Relaxed structures from a DFT study of the reaction O-H* + B2H6 → O-B2H5* + H2 (first ligand exchange) on hydroxylated α-Al2O3(0001), with 15.3 bridging OH per nm²

They can include metastable forms and reference structures, such as a clean host or a free molecule. Learned potentials proposed many of the starting structures, and made any amorphous part.

A slab (Al49B2H27O84), relaxed in r2SCAN+rVV10 with the first 35 atoms held:
162
Lattice="12.5758 0 0 -6.2879 10.891 0 0 0 25" pbc="T T F"
Al 0.001 0 6
Al 8.085 1.556 6
Al 3.594 3.112 6
Al -0.897 4.668 6
Al 7.187 6.224 6
Al 2.696 7.78 6
Al -1.796 9.335 6
O 11.002 0.59 6.137
O 1.299 1.069 6.137
O 3.871 1.453 6.137
O 6.511 2.146 6.137
O 9.383 2.625 6.137
O -0.621 3.009 6.137
O 2.019 3.702 6.137
O 4.892 4.181 6.137
O 7.464 4.565 6.137
O -2.472 5.258 6.137
O 0.401 5.737 6.137
O 2.972 6.121 6.137
O 5.612 6.814 6.137
O -4.091 7.293 6.137
O -1.519 7.677 6.137
O 1.121 8.369 6.137
O 3.994 8.848 6.137
O 6.565 9.233 6.137
O -3.37 9.925 6.137
O -0.498 10.404 6.137
O 2.074 10.789 6.137
Al 5.391 1.038 7.002
Al 0.899 2.594 7.002
Al 8.984 4.149 7.002
Al 4.492 5.705 7.002
Al 0.001 7.261 7.002
Al -4.491 8.817 7.002
Al 3.594 10.373 7.002
Al 2.696 0.519 7.281
Al 10.78 2.075 7.281
Al 6.289 3.631 7.28
Al 1.798 5.187 7.28
Al -2.694 6.743 7.281
Al 5.39 8.299 7.28
Al 0.899 9.854 7.281
O 4.276 0.065 8.28
O 6.789 0.559 8.278
O 9.597 0.933 8.278
O -0.216 1.621 8.28
O 2.298 2.115 8.278
O 5.107 2.489 8.278
O 7.869 3.177 8.281
O 10.382 3.672 8.279
O 0.615 4.044 8.277
O 3.377 4.733 8.28
O 5.891 5.227 8.277
O 8.7 5.6 8.279
O -1.115 6.288 8.281
O 1.399 6.782 8.277
O 4.208 7.156 8.278
O 6.97 7.845 8.279
O -3.092 8.339 8.277
O -0.284 8.712 8.279
O 2.479 9.401 8.28
O 4.992 9.894 8.277
O -4.775 10.268 8.278
Al -0.896 4.666 9.148
Al 7.188 6.223 9.149
Al 8.085 1.555 9.151
Al 3.596 3.11 9.151
Al 2.696 7.778 9.151
Al -1.795 9.334 9.152
Al -6.287 10.889 9.15
Al 5.388 1.038 9.612
Al 0.898 2.593 9.61
Al 8.98 4.15 9.611
Al 4.489 5.705 9.61
Al -0.002 7.262 9.611
Al -4.493 8.819 9.611
Al 3.59 10.373 9.611
O 8.361 0.121 10.464
O 11.185 0.478 10.467
O 1.112 0.964 10.465
O 3.869 1.676 10.463
O 6.695 2.034 10.468
O 9.197 2.521 10.466
O -0.623 3.232 10.46
O 2.203 3.59 10.467
O 4.706 4.076 10.465
O 7.463 4.789 10.464
O -2.292 5.144 10.476
O 0.215 5.63 10.462
O 2.97 6.344 10.462
O 5.796 6.702 10.464
O 8.298 7.189 10.464
O -1.522 7.899 10.464
O 1.305 8.257 10.467
O 3.807 8.743 10.465
O 6.563 9.456 10.462
O -3.186 9.813 10.468
O -0.684 10.298 10.466
Al 2.697 0.518 11.387
Al 10.779 2.072 11.382
Al 6.289 3.629 11.389
Al 1.801 5.185 11.388
Al -2.696 6.744 11.389
Al 5.39 8.297 11.386
Al 0.901 9.853 11.389
Al 12.554 0.02 11.722
Al 8.063 1.577 11.724
Al 3.571 3.132 11.723
Al -0.913 4.682 11.713
Al 7.161 6.243 11.715
Al 2.673 7.8 11.722
Al -1.817 9.357 11.724
O 6.937 0.443 12.608
O 9.605 1.105 12.57
O -0.421 1.543 12.625
O 2.446 1.999 12.608
H 0.336 2.153 12.646
O 5.112 2.655 12.567
O 7.66 3.097 12.629
O -2.031 3.554 12.621
O 0.624 4.212 12.567
O 3.171 4.654 12.627
O 6.04 5.111 12.609
O 8.698 5.784 12.589
O -1.308 6.211 12.616
O 1.544 6.668 12.605
H -0.555 6.827 12.637
O 4.215 7.322 12.566
O 6.764 7.765 12.625
O -2.939 8.223 12.612
H 7.513 8.384 12.645
O -0.276 8.876 12.566
O 2.272 9.32 12.628
O 5.141 9.778 12.607
O -4.769 10.434 12.567
O -2.22 10.877 12.628
H 4.821 0.601 12.651
H 8.409 3.713 12.67
H 3.923 5.269 12.651
H 3.025 9.936 12.653
H 7.321 0.164 13.442
H 2.837 1.716 13.437
H -1.603 3.218 13.414
H 6.437 4.831 13.437
H 1.919 6.39 13.444
H 5.53 9.495 13.438
H 9.762 1.373 13.476
H 5.282 2.91 13.473
H 0.784 4.466 13.476
H 8.768 6.144 13.474
H 4.383 7.573 13.473
H -2.554 7.957 13.451
H -0.105 9.111 13.477
H -4.601 10.69 13.473
H -2.088 5.204 14.537
H -0.307 5.713 15.41
B -1.473 5.953 15.423
H -1.872 7.075 15.375
B -2.623 4.664 15.605
H 8.79 4.923 15.633
H 10.333 3.538 15.692
H -2.002 5.381 16.505

A slab (Al49B2H27O84), relaxed in r2SCAN+rVV10 with the first 35 atoms held:
162
Lattice="12.5758 0 0 -6.2879 10.891 0 0 0 25" pbc="T T F"
Al 0.001 0 6
Al 8.085 1.556 6
Al 3.594 3.112 6
Al -0.897 4.668 6
Al 7.187 6.224 6
Al 2.696 7.78 6
Al -1.796 9.335 6
O 11.002 0.59 6.137
O 1.299 1.069 6.137
O 3.871 1.453 6.137
O 6.511 2.146 6.137
O 9.383 2.625 6.137
O -0.621 3.009 6.137
O 2.019 3.702 6.137
O 4.892 4.181 6.137
O 7.464 4.565 6.137
O -2.472 5.258 6.137
O 0.401 5.737 6.137
O 2.972 6.121 6.137
O 5.612 6.814 6.137
O -4.091 7.293 6.137
O -1.519 7.677 6.137
O 1.121 8.369 6.137
O 3.994 8.848 6.137
O 6.565 9.233 6.137
O -3.37 9.925 6.137
O -0.498 10.404 6.137
O 2.074 10.789 6.137
Al 5.391 1.038 7.002
Al 0.899 2.594 7.002
Al 8.984 4.149 7.002
Al 4.492 5.705 7.002
Al 0.001 7.261 7.002
Al -4.491 8.817 7.002
Al 3.594 10.373 7.002
Al 2.695 0.519 7.281
Al 10.78 2.075 7.281
Al 6.289 3.631 7.28
Al 1.798 5.187 7.28
Al -2.694 6.743 7.28
Al 5.39 8.299 7.281
Al 0.899 9.854 7.281
O 4.276 0.065 8.28
O 6.789 0.559 8.278
O 9.598 0.933 8.278
O -0.216 1.621 8.28
O 2.297 2.115 8.278
O 5.107 2.489 8.279
O 7.869 3.177 8.281
O 10.382 3.671 8.277
O 0.615 4.044 8.278
O 3.377 4.733 8.28
O 5.89 5.227 8.278
O 8.699 5.6 8.279
O -1.114 6.289 8.28
O 1.399 6.783 8.278
O 4.208 7.156 8.279
O 6.97 7.845 8.28
O -3.092 8.339 8.278
O -0.283 8.712 8.279
O 2.478 9.401 8.281
O 4.992 9.894 8.278
O -4.775 10.268 8.278
Al -0.897 4.666 9.148
Al 8.086 1.554 9.151
Al 3.595 3.111 9.151
Al 7.187 6.222 9.151
Al 2.697 7.778 9.151
Al -1.795 9.334 9.15
Al -6.287 10.89 9.151
Al 5.388 1.039 9.611
Al 0.897 2.594 9.611
Al 8.98 4.15 9.611
Al 4.489 5.706 9.611
Al -0.002 7.262 9.609
Al -4.494 8.819 9.611
Al 3.59 10.373 9.612
O 8.36 0.121 10.464
O 11.185 0.478 10.468
O 1.112 0.965 10.465
O 3.869 1.677 10.463
O 6.695 2.034 10.468
O 9.197 2.52 10.467
O -0.624 3.232 10.462
O 2.204 3.59 10.467
O 4.706 4.076 10.465
O 7.462 4.789 10.464
O -2.288 5.145 10.466
O 0.216 5.63 10.463
O 2.97 6.345 10.463
O 5.797 6.701 10.468
O 8.298 7.188 10.465
O -1.52 7.9 10.464
O 1.303 8.257 10.469
O 3.807 8.743 10.466
O 6.563 9.456 10.463
O -3.186 9.815 10.466
O -0.684 10.3 10.466
Al 2.696 0.519 11.386
Al 10.78 2.073 11.388
Al 6.29 3.63 11.387
Al 1.8 5.184 11.387
Al -2.696 6.742 11.383
Al 5.391 8.297 11.387
Al 0.9 9.852 11.388
Al 12.554 0.02 11.722
Al 8.062 1.576 11.723
Al 3.572 3.133 11.722
Al -0.917 4.682 11.715
Al 7.165 6.244 11.723
Al 2.673 7.799 11.723
Al -1.819 9.358 11.721
O 6.938 0.443 12.611
O 9.604 1.102 12.568
O -0.424 1.542 12.627
O 2.447 2 12.609
H 0.329 2.157 12.649
O 5.113 2.656 12.567
O 7.662 3.097 12.628
O -2.042 3.561 12.613
O 0.622 4.21 12.564
O 3.17 4.654 12.627
O 6.042 5.111 12.61
O 8.711 5.77 12.569
O -1.306 6.219 12.606
O 1.544 6.667 12.607
H -0.554 6.837 12.572
O 4.214 7.322 12.568
O 6.764 7.766 12.627
O -2.948 8.226 12.601
H 7.517 8.381 12.647
O -0.28 8.881 12.575
O 2.272 9.321 12.627
O 5.141 9.778 12.609
H 3.024 9.936 12.65
O -4.769 10.436 12.568
O -2.22 10.878 12.628
H 4.821 0.602 12.651
H 8.416 3.711 12.651
H 3.921 5.271 12.651
H 7.329 0.161 13.441
H 2.842 1.715 13.436
H -1.65 3.276 13.442
H 6.436 4.825 13.437
H 1.923 6.389 13.444
H 5.536 9.492 13.436
H 9.773 1.354 13.475
H 5.28 2.912 13.474
H 0.798 4.439 13.476
H 8.873 6.023 13.477
H 4.378 7.58 13.475
H -2.587 7.975 13.455
H -0.124 9.17 13.474
H -4.603 10.697 13.473
H -0.69 6.659 14.688
H 0.721 7.87 15.527
B -0.421 7.548 15.615
H -1.293 8.363 15.616
H 0.025 5.05 15.719
B -0.841 5.869 15.723
H -1.986 5.555 15.807
H -0.569 6.763 16.659

A slab (Al49B2H27O84), relaxed in r2SCAN+rVV10 with the first 35 atoms held:
162
Lattice="12.5758 0 0 -6.2879 10.891 0 0 0 25" pbc="T T F"
Al 0.001 0 6
Al 8.085 1.556 6
Al 3.594 3.112 6
Al -0.897 4.668 6
Al 7.187 6.224 6
Al 2.696 7.78 6
Al -1.796 9.335 6
O 11.002 0.59 6.137
O 1.299 1.069 6.137
O 3.871 1.453 6.137
O 6.511 2.146 6.137
O 9.383 2.625 6.137
O -0.621 3.009 6.137
O 2.019 3.702 6.137
O 4.892 4.181 6.137
O 7.464 4.565 6.137
O -2.472 5.258 6.137
O 0.401 5.737 6.137
O 2.972 6.121 6.137
O 5.612 6.814 6.137
O -4.091 7.293 6.137
O -1.519 7.677 6.137
O 1.121 8.369 6.137
O 3.994 8.848 6.137
O 6.565 9.233 6.137
O -3.37 9.925 6.137
O -0.498 10.404 6.137
O 2.074 10.789 6.137
Al 5.391 1.038 7.002
Al 0.899 2.594 7.002
Al 8.984 4.149 7.002
Al 4.492 5.705 7.002
Al 0.001 7.261 7.002
Al -4.491 8.817 7.002
Al 3.594 10.373 7.002
Al 2.695 0.519 7.281
Al 10.78 2.075 7.281
Al 6.289 3.631 7.28
Al 1.797 5.187 7.28
Al -2.694 6.743 7.281
Al 5.39 8.298 7.281
Al 0.899 9.854 7.281
O 4.275 0.066 8.28
O 6.789 0.559 8.277
O 9.598 0.933 8.279
O -0.216 1.621 8.281
O 2.297 2.115 8.277
O 5.106 2.489 8.278
O 7.869 3.177 8.28
O 10.382 3.671 8.278
O 0.615 4.045 8.279
O 3.377 4.733 8.28
O 5.89 5.227 8.278
O 8.699 5.601 8.279
O -1.115 6.289 8.28
O 1.399 6.783 8.277
O 4.208 7.156 8.279
O 6.97 7.845 8.281
O -3.093 8.339 8.278
O -0.284 8.712 8.279
O 2.479 9.401 8.28
O 4.992 9.894 8.278
O -4.775 10.268 8.279
Al 3.594 3.11 9.148
Al 8.086 1.554 9.15
Al -0.897 4.667 9.151
Al 7.188 6.223 9.152
Al 2.696 7.778 9.151
Al -1.796 9.334 9.151
Al -6.287 10.89 9.152
Al 5.388 1.038 9.611
Al 0.895 2.594 9.612
Al 8.981 4.15 9.611
Al 4.489 5.706 9.61
Al -0.003 7.263 9.611
Al -4.494 8.817 9.612
Al 3.591 10.373 9.612
O 8.361 0.121 10.463
O 11.186 0.478 10.468
O 1.113 0.965 10.468
O 3.867 1.676 10.462
O 6.697 2.034 10.464
O 9.198 2.521 10.466
O -0.623 3.233 10.464
O 2.203 3.589 10.468
O 4.706 4.074 10.465
O 7.462 4.789 10.463
O -2.288 5.145 10.467
O 0.212 5.632 10.464
O 2.968 6.344 10.461
O 5.796 6.701 10.467
O 8.298 7.188 10.467
O -1.522 7.901 10.463
O 1.304 8.258 10.466
O 3.807 8.743 10.467
O 6.564 9.456 10.465
O -3.188 9.814 10.468
O -0.685 10.3 10.466
Al 2.695 0.518 11.388
Al 10.781 2.074 11.388
Al 6.293 3.63 11.384
Al 1.793 5.187 11.382
Al -2.694 6.741 11.387
Al 5.391 8.297 11.388
Al 0.899 9.853 11.387
Al 12.554 0.02 11.724
Al 8.064 1.576 11.721
Al 3.577 3.128 11.715
Al -0.921 4.687 11.723
Al 7.164 6.243 11.724
Al 2.672 7.801 11.723
Al -1.82 9.355 11.722
O 6.938 0.445 12.61
H 4.824 0.596 12.644
O 9.604 1.1 12.568
O -0.423 1.542 12.628
O 2.455 2.006 12.618
O 5.12 2.653 12.558
O 7.659 3.096 12.628
O -2.044 3.555 12.611
O 0.623 4.214 12.568
O 3.181 4.665 12.61
O 6.034 5.112 12.605
H 3.929 5.288 12.611
O 8.706 5.765 12.567
O -1.321 6.209 12.627
O 1.542 6.67 12.602
H -0.567 6.824 12.648
O 4.214 7.318 12.563
O 6.762 7.764 12.629
O -2.945 8.222 12.609
O -0.278 8.881 12.568
O 2.271 9.321 12.628
O 5.139 9.778 12.608
O -4.768 10.44 12.571
O -2.22 10.876 12.627
H 0.329 2.158 12.653
H 8.41 3.714 12.655
H 7.515 8.379 12.653
H 3.025 9.934 12.65
H 7.335 0.157 13.436
H 2.848 1.709 13.442
H -1.649 3.272 13.439
H 6.397 4.827 13.446
H -2.553 7.939 13.438
H 5.524 9.494 13.44
H 9.771 1.358 13.474
H 5.365 2.807 13.469
H 0.778 4.473 13.477
H 8.874 6.016 13.475
H 1.897 6.413 13.456
H 4.388 7.541 13.477
H -0.114 9.141 13.474
H -4.601 10.699 13.477
H 3.51 3.969 14.612
H 1.752 4.537 15.486
B 2.928 4.723 15.516
H 3.382 5.822 15.471
H 3.561 2.266 15.721
B 3.999 3.373 15.669
H 5.176 3.567 15.702
H 3.423 4.102 16.588

A slab (Al49B2H27O84), relaxed in r2SCAN+rVV10 with the first 35 atoms held:
162
Lattice="12.5758 0 0 -6.2879 10.891 0 0 0 25" pbc="T T F"
Al 0.001 0 6
Al 8.085 1.556 6
Al 3.594 3.112 6
Al -0.897 4.668 6
Al 7.187 6.224 6
Al 2.696 7.78 6
Al -1.796 9.335 6
O 11.002 0.59 6.137
O 1.299 1.069 6.137
O 3.871 1.453 6.137
O 6.511 2.146 6.137
O 9.383 2.625 6.137
O -0.621 3.009 6.137
O 2.019 3.702 6.137
O 4.892 4.181 6.137
O 7.464 4.565 6.137
O -2.472 5.258 6.137
O 0.401 5.737 6.137
O 2.972 6.121 6.137
O 5.612 6.814 6.137
O -4.091 7.293 6.137
O -1.519 7.677 6.137
O 1.121 8.369 6.137
O 3.994 8.848 6.137
O 6.565 9.233 6.137
O -3.37 9.925 6.137
O -0.498 10.404 6.137
O 2.074 10.788 6.137
Al 5.39 1.038 7.002
Al 0.899 2.594 7.002
Al 8.984 4.149 7.002
Al 4.492 5.705 7.002
Al 0.001 7.261 7.002
Al -4.49 8.817 7.002
Al 3.594 10.373 7.002
Al 2.695 0.519 7.281
Al 10.78 2.075 7.281
Al 6.289 3.631 7.281
Al 1.797 5.187 7.281
Al -2.694 6.743 7.281
Al 5.39 8.299 7.281
Al 0.899 9.854 7.281
O 4.275 0.065 8.28
O 6.789 0.559 8.278
O 9.598 0.933 8.279
O -0.216 1.622 8.281
O 2.297 2.116 8.279
O 5.107 2.489 8.278
O 7.869 3.177 8.281
O 10.382 3.671 8.278
O 0.615 4.045 8.28
O 3.376 4.733 8.281
O 5.89 5.227 8.278
O 8.699 5.6 8.278
O -1.114 6.289 8.28
O 1.399 6.783 8.278
O 4.208 7.156 8.279
O 6.97 7.845 8.281
O -3.093 8.338 8.278
O -0.283 8.712 8.279
O 2.479 9.401 8.281
O 4.992 9.894 8.278
O -4.775 10.268 8.279
Al 3.595 3.11 9.148
Al -0.897 4.667 9.149
Al 8.087 1.554 9.152
Al 7.187 6.222 9.151
Al 2.696 7.778 9.152
Al -1.795 9.333 9.151
Al -6.287 10.889 9.152
Al 5.389 1.037 9.61
Al 0.895 2.594 9.612
Al 8.98 4.15 9.611
Al 4.489 5.707 9.612
Al -0.002 7.263 9.611
Al -4.495 8.817 9.611
Al 3.591 10.373 9.612
O 8.36 0.121 10.463
O 11.186 0.478 10.468
O 1.113 0.966 10.466
O 3.868 1.676 10.46
O 6.694 2.034 10.467
O 9.197 2.52 10.466
O -0.622 3.233 10.466
O 2.198 3.588 10.477
O 4.705 4.074 10.463
O 7.461 4.788 10.463
O -2.289 5.146 10.465
O 0.214 5.633 10.464
O 2.969 6.343 10.464
O 5.796 6.702 10.467
O 8.298 7.187 10.466
O -1.522 7.9 10.463
O 1.305 8.257 10.467
O 3.807 8.743 10.467
O 6.564 9.457 10.464
O -3.188 9.813 10.467
O -0.685 10.299 10.465
Al 2.695 0.516 11.381
Al 10.78 2.073 11.39
Al 6.292 3.63 11.388
Al 1.795 5.189 11.389
Al -2.695 6.741 11.387
Al 5.392 8.297 11.39
Al 0.9 9.852 11.388
Al 12.554 0.021 11.724
Al 8.063 1.576 11.723
Al 3.577 3.126 11.714
Al -0.923 4.686 11.716
Al 7.164 6.244 11.723
Al 2.674 7.801 11.723
Al -1.819 9.354 11.722
O 6.935 0.443 12.607
H 4.83 0.595 12.643
O 9.603 1.099 12.568
O -0.426 1.54 12.63
O 2.463 1.997 12.624
O 5.115 2.657 12.568
O 7.662 3.097 12.627
O -2.045 3.555 12.61
O 0.614 4.227 12.59
O 3.181 4.655 12.617
O 6.036 5.112 12.606
H 3.935 5.271 12.64
O 8.706 5.766 12.566
O -1.321 6.208 12.625
O 1.551 6.668 12.611
H -0.572 6.829 12.644
O 4.215 7.321 12.567
O 6.764 7.765 12.628
O -2.945 8.223 12.607
O -0.278 8.877 12.566
O 2.271 9.321 12.628
O 5.141 9.778 12.608
O -4.768 10.441 12.571
O -2.217 10.878 12.625
H 0.323 2.158 12.672
H 8.414 3.712 12.651
H 7.517 8.379 12.654
H 3.023 9.937 12.652
H 7.322 0.163 13.44
H 2.901 1.653 13.408
H -1.648 3.275 13.438
H 6.412 4.834 13.444
H -2.559 7.942 13.44
H 5.528 9.497 13.441
H 9.773 1.354 13.474
H 5.277 2.909 13.476
H 0.688 4.591 13.473
H 8.876 6.015 13.473
H 1.934 6.402 13.451
H 4.383 7.562 13.478
H -0.108 9.128 13.474
H -4.614 10.716 13.475
H 2.411 3.612 14.528
H 4.114 4.322 15.43
B 2.929 4.426 15.418
H 2.404 5.495 15.359
B 1.93 3.014 15.59
H 0.745 3.132 15.601
H 2.442 1.941 15.687
H 2.448 3.803 16.495

A slab (Al49B2H25O84), relaxed in r2SCAN+rVV10 with the first 35 atoms held:
160
Lattice="12.5758 0 0 -6.2879 10.891 0 0 0 25" pbc="T T F"
Al 0.001 0 6
Al 8.085 1.556 6
Al 3.594 3.112 6
Al -0.897 4.668 6
Al 7.187 6.224 6
Al 2.696 7.78 6
Al -1.796 9.335 6
O 11.002 0.59 6.137
O 1.299 1.069 6.137
O 3.871 1.453 6.137
O 6.511 2.146 6.137
O 9.383 2.625 6.137
O -0.621 3.009 6.137
O 2.019 3.702 6.137
O 4.892 4.181 6.137
O 7.464 4.565 6.137
O -2.472 5.258 6.137
O 0.401 5.737 6.137
O 2.972 6.121 6.137
O 5.612 6.814 6.137
O -4.091 7.293 6.137
O -1.519 7.677 6.137
O 1.121 8.369 6.137
O 3.994 8.848 6.137
O 6.565 9.233 6.137
O -3.37 9.925 6.137
O -0.498 10.404 6.137
O 2.074 10.789 6.137
Al 5.391 1.038 7.002
Al 0.899 2.594 7.002
Al 8.984 4.149 7.002
Al 4.492 5.705 7.002
Al 0.001 7.261 7.002
Al -4.491 8.817 7.002
Al 3.594 10.373 7.002
Al 2.696 0.519 7.279
Al 10.78 2.075 7.28
Al 6.289 3.631 7.28
Al 1.797 5.187 7.281
Al -2.694 6.742 7.281
Al 5.39 8.299 7.281
Al 0.899 9.855 7.28
O 4.276 0.064 8.278
O 6.79 0.56 8.277
O 9.598 0.934 8.277
O -0.215 1.622 8.279
O 2.298 2.115 8.274
O 5.107 2.488 8.276
O 7.869 3.178 8.28
O 10.382 3.672 8.277
O 0.615 4.047 8.279
O 3.376 4.737 8.284
O 5.89 5.227 8.275
O 8.7 5.601 8.279
O -1.111 6.288 8.283
O 1.401 6.782 8.281
O 4.204 7.154 8.285
O 6.969 7.845 8.279
O -3.092 8.338 8.277
O -0.282 8.711 8.279
O 2.478 9.402 8.28
O 4.992 9.895 8.277
O -4.775 10.268 8.277
Al 3.596 3.109 9.147
Al 7.185 6.221 9.15
Al -1.794 9.334 9.149
Al 0.002 0 9.15
Al 8.087 1.556 9.151
Al -0.897 4.664 9.152
Al 2.693 7.783 9.153
Al 5.39 1.037 9.61
Al 0.897 2.593 9.61
Al 8.981 4.151 9.611
Al 4.485 5.705 9.616
Al 0 7.261 9.612
Al -4.494 8.819 9.609
Al 3.593 10.376 9.611
O 8.361 0.124 10.459
O 11.187 0.481 10.466
O 1.114 0.965 10.463
O 3.872 1.673 10.46
O 6.697 2.033 10.466
O 9.199 2.523 10.466
O -0.622 3.237 10.459
O 2.209 3.584 10.459
O 4.711 4.073 10.458
O 7.463 4.789 10.462
O -2.285 5.148 10.466
O 0.225 5.641 10.482
O 2.958 6.346 10.493
O 5.795 6.701 10.465
O 8.295 7.188 10.462
O -1.522 7.898 10.462
O 1.306 8.255 10.472
O 3.81 8.741 10.46
O 6.564 9.458 10.461
O -3.186 9.814 10.464
O -0.683 10.298 10.462
Al 2.697 0.517 11.386
Al 10.783 2.08 11.387
Al 6.292 3.629 11.386
Al 1.809 5.163 11.398
Al -2.705 6.741 11.38
Al 5.397 8.301 11.384
Al 0.902 9.855 11.382
Al 12.555 0.024 11.722
Al 8.064 1.575 11.724
Al 3.582 3.123 11.715
Al -0.914 4.696 11.724
Al 7.16 6.243 11.722
Al 2.685 7.806 11.724
Al -1.819 9.357 11.717
O 6.938 0.439 12.605
O 9.608 1.106 12.566
O -0.42 1.547 12.623
O 2.448 1.999 12.602
H 0.336 2.158 12.642
O 5.119 2.65 12.564
O 7.663 3.097 12.626
O -2.037 3.566 12.611
H 8.417 3.711 12.65
O 0.629 4.219 12.55
O 3.176 4.64 12.604
O 6.038 5.109 12.609
O 8.703 5.767 12.564
O -1.323 6.226 12.621
H -0.631 6.906 12.576
O 4.227 7.327 12.559
O 6.765 7.767 12.625
O -2.95 8.227 12.599
H 7.519 8.38 12.647
O -0.277 8.872 12.563
O 2.281 9.329 12.604
O 5.14 9.783 12.603
H 3.031 9.947 12.638
O -4.768 10.436 12.565
O -2.218 10.875 12.625
H 4.822 0.6 12.65
H 3.914 5.268 12.654
O 1.594 6.694 12.717
H 7.31 0.158 13.446
H 2.829 1.724 13.439
H -1.646 3.279 13.44
H 6.43 4.824 13.437
H -2.584 7.958 13.444
H 5.516 9.505 13.441
H 9.772 1.35 13.476
H 5.28 2.907 13.471
H 0.851 4.406 13.465
H 8.872 6.018 13.472
H 4.422 7.538 13.47
H -0.115 9.146 13.467
H -4.599 10.687 13.473
B 1.478 6.57 14.051
H 1.526 5.519 14.629
H 0.334 7.215 14.596
H 2.279 7.464 14.77
H 1.069 9.024 15.078
B 1.179 7.854 15.292
H 1.132 7.426 16.403

A slab (Al49B2H25O84), relaxed in r2SCAN+rVV10 with the first 35 atoms held:
160
Lattice="12.5758 0 0 -6.2879 10.891 0 0 0 25" pbc="T T F"
Al 0.001 0 6
Al 8.085 1.556 6
Al 3.594 3.112 6
Al -0.897 4.668 6
Al 7.187 6.224 6
Al 2.696 7.78 6
Al -1.796 9.335 6
O 11.002 0.59 6.137
O 1.299 1.069 6.137
O 3.871 1.453 6.137
O 6.511 2.146 6.137
O 9.383 2.625 6.137
O -0.621 3.009 6.137
O 2.019 3.702 6.137
O 4.892 4.181 6.137
O 7.464 4.565 6.137
O -2.472 5.258 6.137
O 0.401 5.737 6.137
O 2.972 6.121 6.137
O 5.612 6.814 6.137
O -4.091 7.293 6.137
O -1.519 7.677 6.137
O 1.121 8.369 6.137
O 3.994 8.848 6.137
O 6.565 9.233 6.137
O -3.37 9.925 6.137
O -0.498 10.404 6.137
O 2.074 10.789 6.137
Al 5.391 1.038 7.002
Al 0.899 2.594 7.002
Al 8.984 4.149 7.002
Al 4.492 5.705 7.002
Al 0.001 7.261 7.002
Al -4.491 8.817 7.002
Al 3.594 10.373 7.002
Al 2.696 0.519 7.28
Al 10.78 2.075 7.28
Al 6.289 3.631 7.281
Al 1.797 5.187 7.282
Al -2.695 6.742 7.281
Al 5.39 8.299 7.282
Al 0.899 9.855 7.28
O 4.277 0.064 8.28
O 6.789 0.559 8.277
O 9.599 0.933 8.277
O -0.215 1.622 8.278
O 2.298 2.115 8.275
O 5.106 2.488 8.277
O 7.868 3.178 8.28
O 10.381 3.672 8.275
O 0.616 4.047 8.279
O 3.376 4.736 8.284
O 5.889 5.227 8.276
O 8.699 5.601 8.278
O -1.112 6.288 8.283
O 1.4 6.783 8.281
O 4.204 7.154 8.285
O 6.969 7.845 8.279
O -3.091 8.337 8.278
O -0.282 8.711 8.28
O 2.477 9.401 8.281
O 4.992 9.895 8.277
O -4.774 10.268 8.278
Al 8.087 1.556 9.15
Al 3.595 3.11 9.149
Al -1.795 9.333 9.149
Al 0.002 0 9.15
Al -0.897 4.663 9.15
Al 7.185 6.221 9.15
Al 2.694 7.782 9.152
Al 5.39 1.038 9.61
Al 0.897 2.595 9.611
Al 8.98 4.151 9.61
Al 4.484 5.705 9.617
Al 0 7.259 9.613
Al -4.494 8.819 9.61
Al 3.593 10.376 9.61
O 8.361 0.125 10.457
O 11.187 0.48 10.465
O 1.114 0.965 10.464
O 3.871 1.672 10.462
O 6.696 2.033 10.466
O 9.198 2.523 10.465
O -0.627 3.235 10.453
O 2.209 3.585 10.461
O 4.71 4.073 10.461
O 7.461 4.789 10.462
O -2.287 5.148 10.463
O 0.224 5.639 10.481
O 2.958 6.344 10.493
O 5.794 6.701 10.466
O 8.295 7.188 10.462
O -1.519 7.9 10.466
O 1.303 8.254 10.477
O 3.81 8.741 10.458
O 6.565 9.458 10.461
O -3.185 9.813 10.464
O -0.681 10.298 10.467
Al 2.697 0.515 11.388
Al 10.783 2.079 11.386
Al 6.292 3.629 11.386
Al 1.805 5.165 11.408
Al -2.704 6.74 11.381
Al 5.398 8.301 11.388
Al 0.905 9.857 11.381
Al 12.555 0.024 11.721
Al 8.065 1.579 11.721
Al 3.581 3.122 11.716
Al -0.917 4.694 11.719
Al 7.16 6.243 11.723
Al 2.689 7.805 11.721
Al -1.817 9.354 11.718
O 0.628 4.218 12.537
O 6.943 0.441 12.611
H 4.819 0.605 12.649
O 9.607 1.106 12.565
O -0.42 1.548 12.621
O 2.447 2 12.604
H 0.336 2.159 12.635
O 5.12 2.647 12.563
O 7.663 3.099 12.626
O -2.039 3.565 12.608
H 8.415 3.714 12.649
O 3.182 4.64 12.613
O 6.035 5.11 12.606
H 3.926 5.264 12.647
O 8.702 5.766 12.563
O -1.33 6.22 12.619
H -0.625 6.887 12.603
O 4.23 7.333 12.56
O 6.769 7.768 12.624
O -2.951 8.227 12.599
H 7.525 8.379 12.645
O -0.277 8.874 12.588
O 2.281 9.336 12.597
O 5.141 9.785 12.603
H 3.034 9.949 12.63
O -4.768 10.437 12.565
O -2.216 10.873 12.626
O 1.607 6.677 12.714
H 7.353 0.159 13.433
H 2.821 1.727 13.445
H -1.656 3.29 13.445
H 6.416 4.831 13.442
H -2.586 7.952 13.443
H 5.517 9.504 13.44
H 9.778 1.354 13.473
H 5.286 2.898 13.472
H 0.794 4.328 13.475
H 8.877 6.007 13.472
H 4.379 7.569 13.475
H -0.153 9.221 13.472
H -4.601 10.686 13.474
B 1.633 6.775 14.058
H 2.084 7.728 14.62
H 2.167 5.626 14.694
H 0.386 6.48 14.665
H 0.543 4.547 15.149
B 1.057 5.617 15.312
H 1.225 6.017 16.42
